Relaxed structures from a DFT study of the reaction N-Hf(C5H5)(NMe2)2* + N2H4 → N-Hf(C5H5)(NMe2)(NHNH2)* + HNMe2 (co-reactant's ligand exchange; following N-H* + HfCp(NMe2)3 → N-Hf(C5H5)(NMe2)2* + HNMe2; the grafted Hf is bonded to one NH of the surface) on β-Si3N4(0001) with 6.0 NH2 and 6.0 NH per nm²

They can include metastable forms and reference structures, such as a clean host or a free molecule. Learned potentials proposed many of the starting structures, and made any amorphous part.

A slab (C7H58HfN72Si45), relaxed in r2SCAN+rVV10 with the first 60 atoms held:
183
Lattice="13.1581 0 0 -6.5791 11.3953 0 0 0 27.5" pbc="T T F"
H 10.907 0.976 6
H 6.859 1.361 6
H 1.971 1.461 6
H 4.328 4.775 6
H 0.28 5.159 6
H 8.55 5.26 6
H -2.251 8.573 6
H 6.859 8.958 6
H 1.971 9.058 6
H 4.546 1.866 6.36
H -0.657 2.727 6.36
H 9.269 3.005 6.359
H -2.033 5.664 6.36
H 5.922 6.525 6.36
H 2.689 6.803 6.359
H 4.546 9.463 6.36
H -0.657 10.323 6.36
H -3.89 10.602 6.359
N 8.772 0 7.197
Si 10.487 0.212 7.197
Si 7.731 1.379 7.197
Si 1.52 2.207 7.197
N -0.203 2.392 7.197
N 4.609 2.426 7.197
N 8.752 2.779 7.197
N 2.193 3.798 7.197
Si 3.908 4.011 7.197
Si 1.152 5.177 7.197
Si 8.099 6.006 7.197
N -1.97 6.225 7.197
N 6.376 6.191 7.197
N 2.173 6.577 7.197
N -4.386 7.597 7.197
Si -2.672 7.809 7.197
Si 7.731 8.975 7.197
Si 1.52 9.804 7.197
N -0.203 9.989 7.197
N 4.609 10.023 7.197
N -4.406 10.375 7.197
N 4.386 0 8.649
N 10.985 1.02 8.649
N 1.97 1.372 8.649
N 6.783 1.406 8.649
Si 5.059 1.591 8.649
Si -1.152 2.42 8.649
Si 9.251 3.586 8.649
N -2.193 3.799 8.649
N 4.406 4.818 8.649
N 0.203 5.205 8.649
N 8.549 5.171 8.649
Si -1.52 5.389 8.649
Si 5.427 6.218 8.649
Si 2.672 7.384 8.649
N 4.386 7.597 8.649
N -2.173 8.617 8.649
N 1.97 8.969 8.649
N 6.782 9.003 8.649
Si 5.059 9.188 8.649
Si -1.152 10.017 8.649
Si -3.908 11.183 8.649
Si 10.493 0.199 10.102
Si 7.739 1.388 10.102
Si 1.505 2.208 10.101
N -0.219 2.392 10.094
N 4.617 2.412 10.095
N 8.762 2.791 10.093
N 2.194 3.798 10.131
Si 3.916 3.996 10.101
Si 1.162 5.19 10.099
Si 8.086 6.006 10.101
N -1.961 6.213 10.095
N 6.36 6.188 10.094
N 2.182 6.591 10.095
N 8.768 7.597 10.129
Si -2.669 7.798 10.101
Si 7.735 8.987 10.101
Si 1.509 9.802 10.11
N -0.218 9.99 10.096
N 4.617 10.008 10.096
N -4.403 10.389 10.093
N 2.195 11.394 10.13
Si -1.173 10.008 11.547
N 4.377 0.002 11.64
N 10.995 0.998 11.561
N 1.945 1.375 11.556
N 6.797 1.418 11.555
Si 5.08 1.583 11.556
Si -1.164 2.408 11.554
Si 9.249 3.602 11.553
N -2.19 3.8 11.646
N 4.416 4.795 11.558
N 0.221 5.22 11.553
N 8.538 5.178 11.555
Si -1.5 5.387 11.554
Si 5.419 6.202 11.555
Si 2.664 7.405 11.557
N 4.386 7.59 11.649
N -2.182 8.603 11.554
N 1.948 8.974 11.57
N 6.792 9.019 11.558
Si 5.07 9.177 11.557
Si -3.916 11.199 11.552
N -0.157 2.436 12.937
N 4.56 2.443 12.94
N 8.753 2.723 12.925
N 6.428 6.217 12.936
N -2.002 6.255 12.937
N 2.194 6.508 12.941
N -0.172 10.014 12.919
N 4.536 10.028 12.94
N -4.405 10.322 12.938
Si 10.465 0.216 13.017
Si 7.727 1.361 13.027
Si 1.537 2.208 13.017
Si 3.902 4.017 13.017
Si 1.149 5.155 13.013
Si 8.124 6.006 13.021
Si -2.673 7.823 13.023
Si 7.726 8.957 13.017
Si 1.515 9.794 13.059
N 2.198 3.793 13.184
N -4.381 7.599 13.184
N 2.184 11.387 13.174
H 4.139 1.811 13.62
H -0.482 3.14 13.6
H -2.401 5.624 13.631
H 2.974 6.417 13.594
H 6.091 6.897 13.616
H 4.104 9.398 13.613
H -3.652 10.302 13.623
H 9.466 2.729 13.651
H -0.673 10.313 13.745
H 1.838 7.955 14.289
N 10.975 1.079 14.433
N 2.09 1.371 14.428
H 11.948 1.365 14.391
N 4.348 4.923 14.425
N 0.144 5.071 14.415
N 8.679 5.176 14.431
N 6.717 8.896 14.421
N 6.877 1.487 14.519
H 6.126 2.165 14.525
H 5.332 5.125 14.54
N -2.228 8.692 14.455
N 1.926 8.957 14.488
H 6.048 9.646 14.533
H 1.76 0.426 14.56
H 8.338 4.24 14.599
H -0.495 5.832 14.589
H -1.272 8.645 14.792
H 6.585 0.65 15.008
H -2.851 8.493 15.227
H 10.821 0.528 15.268
H 2.014 1.908 15.281
H 3.952 4.563 15.283
H 0.628 4.799 15.258
H 8.661 5.73 15.276
H 7.194 8.689 15.287
H 8.684 0.713 15.619
H 4.575 7.847 15.645
N 8.831 0.112 16.432
Hf 1.794 9.265 16.532
C 4.075 8.045 16.582
H -1.173 6.67 16.74
H 2.808 6.242 16.844
H 0.574 6.43 16.831
N 1.02 11.082 17.018
H 9.46 0.561 17.093
N -0.045 8.429 17.057
C -0.252 7.01 17.243
C 3.13 7.205 17.212
H 4.862 10.042 17.154
H -2.123 8.719 17.297
C 4.215 9.204 17.373
H -1.152 10.194 17.364
H 7.119 0.408 17.539
C -1.164 9.14 17.639
H -0.357 6.739 18.308
C 2.697 7.837 18.405
C 3.364 9.078 18.505
H -1.175 9.067 18.74
H 1.969 7.451 19.103
H 3.249 9.797 19.301

A slab (C7H58HfN72Si45), relaxed in r2SCAN+rVV10 with the first 60 atoms held:
183
Lattice="13.1581 0 0 -6.5791 11.3953 0 0 0 27.5" pbc="T T F"
H 10.907 0.976 6
H 6.859 1.361 6
H 1.971 1.461 6
H 4.328 4.775 6
H 0.28 5.159 6
H 8.55 5.26 6
H -2.251 8.573 6
H 6.859 8.958 6
H 1.971 9.058 6
H 4.546 1.866 6.36
H -0.657 2.727 6.36
H 9.269 3.005 6.359
H -2.033 5.664 6.36
H 5.922 6.525 6.36
H 2.689 6.803 6.359
H 4.546 9.463 6.36
H -0.657 10.323 6.36
H -3.89 10.602 6.359
N 8.772 0 7.197
Si 10.487 0.212 7.197
Si 7.731 1.379 7.197
Si 1.52 2.207 7.197
N -0.203 2.392 7.197
N 4.609 2.426 7.197
N 8.752 2.779 7.197
N 2.193 3.798 7.197
Si 3.908 4.011 7.197
Si 1.152 5.177 7.197
Si 8.099 6.006 7.197
N -1.97 6.225 7.197
N 6.376 6.191 7.197
N 2.173 6.577 7.197
N -4.386 7.597 7.197
Si -2.672 7.809 7.197
Si 7.731 8.975 7.197
Si 1.52 9.804 7.197
N -0.203 9.989 7.197
N 4.609 10.023 7.197
N -4.406 10.375 7.197
N 4.386 0 8.649
N 10.985 1.02 8.649
N 1.97 1.372 8.649
N 6.783 1.406 8.649
Si 5.059 1.591 8.649
Si -1.152 2.42 8.649
Si 9.251 3.586 8.649
N -2.193 3.799 8.649
N 4.406 4.818 8.649
N 0.203 5.205 8.649
N 8.549 5.171 8.649
Si -1.52 5.389 8.649
Si 5.427 6.218 8.649
Si 2.672 7.384 8.649
N 4.386 7.597 8.649
N -2.173 8.617 8.649
N 1.97 8.969 8.649
N 6.782 9.003 8.649
Si 5.059 9.188 8.649
Si -1.152 10.017 8.649
Si -3.908 11.183 8.649
Si 10.491 0.198 10.1
Si 7.74 1.387 10.099
Si 1.506 2.211 10.1
N -0.218 2.393 10.094
N 4.613 2.413 10.093
N 8.761 2.791 10.093
N 2.193 3.801 10.13
Si 3.914 3.999 10.101
Si 1.16 5.191 10.101
Si 8.087 6.008 10.102
N -1.96 6.211 10.094
N 6.361 6.192 10.094
N 2.182 6.592 10.097
N -4.384 7.598 10.135
Si -2.662 7.798 10.105
Si 7.737 8.985 10.102
Si 1.505 9.8 10.112
N -0.221 9.988 10.094
N 4.617 10.006 10.097
N -4.401 10.388 10.093
N 2.193 11.391 10.124
N 6.794 1.424 11.546
Si -3.913 11.203 11.546
N 4.381 0.002 11.643
N 10.993 0.999 11.55
N 1.955 1.38 11.553
Si 5.078 1.586 11.551
Si -1.163 2.402 11.555
Si 9.246 3.602 11.555
N 10.966 3.793 11.647
N 4.416 4.797 11.556
N 0.218 5.217 11.556
N 8.535 5.178 11.555
Si -1.504 5.379 11.552
Si 5.417 6.206 11.555
Si 2.662 7.404 11.561
N -2.162 8.595 11.564
N 1.935 8.969 11.575
N 6.795 9.015 11.559
Si 5.073 9.184 11.562
Si -1.164 10.009 11.555
N 4.385 7.595 11.657
N -0.154 2.411 12.935
N 4.576 2.447 12.938
N 8.741 2.739 12.938
N -2.02 6.24 12.933
N 6.427 6.219 12.936
N 2.195 6.501 12.944
N 4.557 10.049 12.944
N -0.173 10.056 12.941
N -4.415 10.326 12.929
Si 10.465 0.23 13.013
Si 7.722 1.369 13.011
Si 1.539 2.204 13.017
Si 3.908 4.013 13.016
Si 1.149 5.146 13.015
Si 8.122 6.005 13.022
Si -2.675 7.814 13.031
Si 7.725 8.955 13.02
N 8.767 0.01 13.145
Si 1.524 9.814 13.059
N 2.203 3.789 13.187
N -4.382 7.598 13.193
H 4.199 1.813 13.639
H 9.497 2.686 13.62
H -0.499 3.076 13.627
H -2.448 5.609 13.61
H 2.98 6.401 13.589
H 6.09 6.899 13.615
H 4.125 9.426 13.626
H -3.705 10.39 13.649
H -0.473 10.799 13.575
H 1.905 7.982 14.261
N 10.891 1.136 14.416
N 6.748 1.257 14.428
N 2.083 1.366 14.436
N 4.355 4.917 14.423
N 0.132 5.065 14.412
N 8.682 5.177 14.43
N 6.724 8.897 14.426
H -1.333 9.179 14.427
H 5.341 5.106 14.544
H -0.575 5.783 14.49
N -2.141 8.57 14.49
N 1.978 8.983 14.476
H 1.673 0.458 14.604
H 11.863 1.332 14.599
H 8.373 4.228 14.579
H 6.044 9.633 14.556
H 6.132 2.015 14.679
H -2.832 8.928 15.131
H 7.249 0.881 15.225
H 10.386 0.872 15.249
H 2.037 1.935 15.272
H 3.945 4.577 15.283
H 0.632 4.935 15.28
H 8.662 5.72 15.281
H 7.17 8.624 15.289
H 4.407 7.413 15.496
H -0.561 7.604 15.674
N 0.062 7.686 16.481
C 4.008 7.684 16.462
Hf 1.852 9.114 16.541
H 2.587 6.033 16.88
H 5.022 9.613 16.894
H 9.48 1.543 17.119
H -0.032 6.884 17.098
N -0.087 8.943 17.141
N 1.809 11.126 17.105
H 10.471 0.08 17.224
C 3.045 6.96 17.191
C 4.316 8.853 17.193
H -0.291 11.334 17.173
H 7.182 1.459 17.323
C 9.525 0.523 17.534
C 7.185 0.391 17.592
H -0.992 9.093 17.564
C 2.763 7.672 18.388
C 3.555 8.84 18.39
H 9.554 0.638 18.631
H 7.117 0.348 18.691
H 2.064 7.378 19.158
H 3.566 9.597 19.16

A slab (C7H58HfN72Si45), relaxed in r2SCAN+rVV10 with the first 60 atoms held:
183
Lattice="13.1581 0 0 -6.5791 11.3953 0 0 0 27.5" pbc="T T F"
H 10.907 0.976 6
H 6.859 1.361 6
H 1.971 1.461 6
H 4.328 4.775 6
H 0.28 5.159 6
H 8.55 5.26 6
H -2.251 8.573 6
H 6.859 8.958 6
H 1.971 9.058 6
H 4.546 1.866 6.36
H -0.657 2.727 6.36
H 9.268 3.005 6.359
H -2.033 5.664 6.36
H 5.922 6.525 6.36
H 2.69 6.803 6.359
H 4.546 9.463 6.36
H -0.657 10.323 6.36
H -3.89 10.602 6.359
N 8.772 0 7.197
Si 10.487 0.212 7.197
Si 7.731 1.378 7.197
Si 1.52 2.207 7.197
N -0.203 2.392 7.197
N 4.609 2.426 7.197
N 8.752 2.779 7.197
N 2.193 3.798 7.197
Si 3.908 4.011 7.197
Si 1.152 5.177 7.197
Si 8.099 6.006 7.197
N -1.97 6.225 7.197
N 6.376 6.19 7.197
N 2.173 6.577 7.197
N -4.386 7.597 7.197
Si -2.672 7.809 7.197
Si 7.731 8.975 7.197
Si 1.52 9.804 7.197
N -0.203 9.989 7.197
N 4.609 10.023 7.197
N -4.406 10.375 7.197
N 4.386 0 8.649
N 10.985 1.02 8.649
N 1.97 1.372 8.649
N 6.782 1.406 8.649
Si 5.059 1.591 8.649
Si -1.152 2.42 8.649
Si 9.251 3.586 8.649
N -2.193 3.798 8.649
N 4.406 4.818 8.649
N 0.203 5.205 8.649
N 8.549 5.171 8.649
Si -1.52 5.39 8.649
Si 5.427 6.218 8.649
Si 2.672 7.384 8.649
N 4.386 7.597 8.649
N -2.173 8.617 8.649
N 1.97 8.969 8.649
N 6.782 9.003 8.649
Si 5.059 9.188 8.649
Si -1.152 10.017 8.649
Si -3.908 11.183 8.649
Si 10.492 0.2 10.1
Si 7.738 1.387 10.102
Si 1.506 2.208 10.102
N -0.218 2.394 10.094
N 4.615 2.413 10.094
N 8.762 2.79 10.093
N 2.193 3.799 10.133
Si 3.914 3.998 10.102
Si 1.16 5.191 10.102
Si 8.085 6.007 10.101
N -1.963 6.21 10.095
N 6.359 6.192 10.095
N 2.181 6.593 10.098
N -4.387 7.598 10.131
Si -2.665 7.797 10.1
Si 7.737 8.987 10.1
Si 1.507 9.802 10.112
N -0.218 9.988 10.094
N 4.616 10.009 10.096
N -4.401 10.389 10.094
N 2.194 11.393 10.129
N 4.383 -0.001 11.642
N 10.997 0.999 11.553
N 1.949 1.373 11.557
N 6.795 1.42 11.552
Si 5.079 1.584 11.554
Si -1.162 2.407 11.556
Si 9.242 3.599 11.554
N 4.41 4.802 11.557
N 0.218 5.221 11.559
N 8.531 5.174 11.553
Si -1.504 5.381 11.555
Si 5.414 6.208 11.555
Si 2.662 7.408 11.561
N -2.166 8.597 11.552
N 1.943 8.976 11.577
N 6.792 9.016 11.556
Si 5.071 9.186 11.558
Si -1.163 10.007 11.554
Si -3.912 11.198 11.555
N 10.963 3.795 11.65
N 4.384 7.599 11.654
N -0.154 2.432 12.938
N 4.565 2.449 12.933
N 8.733 2.734 12.935
N -2.016 6.243 12.938
N 6.42 6.217 12.937
N 2.19 6.515 12.945
N -0.169 10.03 12.938
N 4.553 10.051 12.945
N -4.4 10.315 12.936
Si 10.462 0.238 13.014
Si 7.711 1.364 13.029
Si 1.541 2.207 13.02
Si 3.903 4.016 13.016
Si 1.149 5.158 13.02
Si 8.115 5.999 13.017
Si -2.68 7.815 13.009
Si 7.734 8.948 13.006
Si 1.524 9.81 13.064
N 8.767 0.007 13.173
N 2.198 3.796 13.187
N 8.776 7.586 13.174
H 4.177 1.815 13.63
H 9.479 2.708 13.628
H -0.476 3.14 13.598
H -2.441 5.611 13.616
H 2.972 6.435 13.596
H 6.088 6.896 13.622
H 4.108 9.414 13.606
H -3.635 10.258 13.609
H -0.517 10.709 13.614
N 10.919 1.115 14.417
N 6.74 1.275 14.436
N 2.099 1.371 14.427
N 4.356 4.908 14.433
N 0.143 5.088 14.426
N 8.67 5.173 14.431
H 1.812 8 14.365
N -2.241 8.725 14.406
N 6.725 8.876 14.414
H 1.795 0.415 14.545
H 11.843 1.497 14.533
H 5.343 5.112 14.524
H -0.528 5.834 14.544
H -1.265 8.965 14.504
N 1.96 8.999 14.51
H 6.037 9.614 14.462
H 8.337 4.231 14.581
H 6.083 1.998 14.675
H 7.103 0.758 15.23
H 10.356 1.061 15.257
H 2.017 1.897 15.286
H 3.999 4.495 15.286
H 0.641 4.896 15.285
H 8.612 5.722 15.278
H -2.64 8.404 15.276
H 7.241 8.782 15.278
H 4.811 10.683 15.522
H 2.77 6.372 15.858
N 4.414 10.204 16.333
H -1.355 10.828 16.377
H -0.675 9.204 16.492
Hf 2.265 9.485 16.511
C 2.551 6.941 16.75
H 0.327 7.004 16.796
H 5.135 9.779 16.907
C -0.664 10.193 16.953
N 0.677 10.739 16.974
N 3.499 11.057 17.029
C 1.27 7.287 17.24
H 6.501 1.277 17.361
H 4.584 7.439 17.48
H 8.236 1.074 17.641
C 3.514 7.519 17.602
H 10.526 0.279 17.695
C 7.27 0.578 17.727
H -1.082 10.088 17.97
C 1.443 8.083 18.399
C 2.834 8.231 18.621
H 7.056 0.413 18.797
H 0.656 8.511 19
H 3.288 8.789 19.426

A slab (C7H58HfN72Si45), relaxed in r2SCAN+rVV10 with the first 60 atoms held:
183
Lattice="13.1581 0 0 -6.5791 11.3953 0 0 0 27.5" pbc="T T F"
H 10.907 0.976 6
H 6.859 1.361 6
H 1.971 1.461 6
H 4.328 4.775 6
H 0.28 5.159 6
H 8.55 5.26 6
H -2.251 8.573 6
H 6.859 8.958 6
H 1.971 9.058 6
H 4.546 1.866 6.36
H -0.657 2.727 6.36
H 9.269 3.005 6.359
H -2.033 5.664 6.36
H 5.922 6.525 6.36
H 2.689 6.803 6.359
H 4.546 9.463 6.36
H -0.657 10.323 6.36
H -3.89 10.602 6.359
N 8.772 0 7.197
Si 10.487 0.212 7.197
Si 7.731 1.379 7.197
Si 1.52 2.207 7.197
N -0.203 2.392 7.197
N 4.609 2.426 7.197
N 8.752 2.779 7.197
N 2.193 3.798 7.197
Si 3.908 4.011 7.197
Si 1.152 5.177 7.197
Si 8.099 6.006 7.197
N -1.97 6.225 7.197
N 6.376 6.191 7.197
N 2.173 6.577 7.197
N -4.386 7.597 7.197
Si -2.672 7.809 7.197
Si 7.731 8.975 7.197
Si 1.52 9.804 7.197
N -0.203 9.989 7.197
N 4.609 10.023 7.197
N -4.406 10.375 7.197
N 4.386 0 8.649
N 10.985 1.02 8.649
N 1.97 1.372 8.649
N 6.783 1.406 8.649
Si 5.059 1.591 8.649
Si -1.152 2.42 8.649
Si 9.251 3.586 8.649
N -2.193 3.799 8.649
N 4.406 4.818 8.649
N 0.203 5.205 8.649
N 8.549 5.171 8.649
Si -1.52 5.389 8.649
Si 5.427 6.218 8.649
Si 2.672 7.384 8.649
N 4.386 7.597 8.649
N -2.173 8.617 8.649
N 1.97 8.969 8.649
N 6.782 9.003 8.649
Si 5.059 9.188 8.649
Si -1.152 10.017 8.649
Si -3.908 11.183 8.649
Si 10.492 0.2 10.102
Si 7.739 1.388 10.101
Si 1.505 2.208 10.102
N -0.22 2.393 10.096
N 4.615 2.413 10.094
N 8.762 2.791 10.094
N 2.192 3.799 10.133
Si 3.914 3.998 10.101
Si 1.158 5.189 10.102
Si 8.087 6.007 10.101
N -1.961 6.211 10.096
N 6.361 6.191 10.094
N 2.183 6.589 10.094
N -4.385 7.598 10.131
Si -2.664 7.797 10.103
Si 7.738 8.987 10.101
Si 1.505 9.801 10.106
N -0.219 9.988 10.093
N 4.617 10.009 10.096
N -4.4 10.39 10.094
N 2.193 11.392 10.128
N 6.796 1.421 11.55
N 4.383 0.002 11.642
N 10.991 1 11.556
N 1.952 1.377 11.557
Si 5.079 1.585 11.554
Si -1.164 2.406 11.559
Si 9.244 3.601 11.556
N 4.414 4.799 11.556
N 0.217 5.225 11.56
N 8.533 5.176 11.555
Si -1.506 5.385 11.559
Si 5.419 6.205 11.554
Si 2.67 7.401 11.552
N -2.167 8.599 11.557
N 1.942 8.966 11.564
N 6.795 9.016 11.557
Si 5.076 9.185 11.557
Si -1.166 10.009 11.552
Si -3.913 11.2 11.555
N -2.194 3.797 11.652
N 4.389 7.596 11.652
N -0.155 2.419 12.939
N 4.575 2.448 12.94
N 8.739 2.732 12.938
N -2.023 6.25 12.941
N 6.424 6.217 12.938
N 2.211 6.501 12.94
N -0.167 10.039 12.932
N 4.557 10.05 12.939
N -4.406 10.323 12.938
Si 10.467 0.229 13.019
Si 7.718 1.364 13.019
Si 1.539 2.205 13.022
Si 3.905 4.013 13.015
Si 1.149 5.153 13.019
Si 8.119 6.005 13.02
Si -2.682 7.828 13.022
Si 7.727 8.959 13.017
Si 1.525 9.811 13.035
N 8.768 0.002 13.165
N 2.2 3.794 13.185
N -4.386 7.596 13.184
H 4.178 1.815 13.632
H 9.49 2.695 13.626
H -0.497 3.087 13.629
H -2.457 5.617 13.613
H 3.011 6.369 13.563
H 6.092 6.905 13.613
H 4.163 9.421 13.635
H -3.646 10.272 13.617
H -0.499 10.737 13.597
H 1.983 7.936 14.18
N 10.902 1.127 14.424
N 6.746 1.258 14.432
N 2.1 1.375 14.431
N 4.348 4.925 14.423
N 0.141 5.096 14.421
N 8.68 5.178 14.429
N -2.243 8.738 14.421
N 1.968 8.933 14.442
N 6.717 8.894 14.423
H 5.335 5.113 14.541
H -0.561 5.819 14.498
H -1.283 9.034 14.52
H 6.073 9.664 14.548
H 1.793 0.421 14.562
H 11.871 1.339 14.605
H 8.363 4.231 14.581
H 6.1 1.987 14.684
H 7.179 0.797 15.223
H 10.381 0.917 15.262
H 2.025 1.909 15.286
H 3.943 4.568 15.278
H 0.642 4.985 15.292
H 8.653 5.722 15.28
H -2.639 8.437 15.3
H 7.208 8.681 15.28
H 4.528 7.517 15.583
H -0.365 7.694 15.924
C 4.109 7.827 16.529
Hf 1.894 9.048 16.46
N 0.158 8.026 16.725
H 4.949 9.876 16.793
H 8.595 1.555 16.955
H 6.236 0.844 17.147
H 2.85 6.091 17.115
N 1.339 10.944 17.065
H 9.862 0.347 17.225
C 4.324 9.076 17.167
H -0.719 10.512 17.168
C 3.229 7.077 17.338
C 8.828 0.605 17.462
C -0.008 11.26 17.52
N -0.561 7.646 17.905
H -0.076 6.876 18.361
C 3.588 9.086 18.376
H 8.78 0.8 18.545
C 2.904 7.855 18.478
H -0.535 8.425 18.556
H -0.061 11.312 18.62
H 3.538 9.899 19.084
H 2.25 7.56 19.285
